Relaxed surfaces of MoWSeS3 (Pnma)

Miller indices refer to the conventional cell with roughly a = 11.1 Å, b = 3.2 Å, c = 13.3 Å. A slab's termination, or an adsorbate's site, needn't be the most stable one. Unless it was free, the lattice is the bulk crystal's, which may come from another functional.

A (001) slab (4 Mo, 12 S, 4 Se and 4 W atoms), relaxed in r2SCAN:
24
Lattice="3.2188 0 0 0 11.1292 0 0 0 24.8654" pbc="T T F"
Se 2.414 8.781 7.369
S 0.805 0.479 7.558
S 2.414 3.214 7.64
S 0.805 5.958 7.579
W 0.805 7.83 9.077
Mo 2.414 10.658 9.081
W 0.805 2.266 9.157
Mo 2.414 5.091 9.152
S 2.414 8.78 10.593
S 0.805 0.395 10.656
S 0.805 6.041 10.676
Se 2.414 3.216 10.866
Se 0.805 7.914 13.999
S 2.414 5.088 14.189
S 2.414 10.734 14.21
S 0.805 2.349 14.272
Mo 0.805 6.038 15.714
W 2.414 8.863 15.709
Mo 0.805 0.471 15.784
W 2.414 3.299 15.789
S 0.805 7.915 17.226
S 2.414 5.171 17.286
S 2.414 10.65 17.308
Se 0.805 2.348 17.497
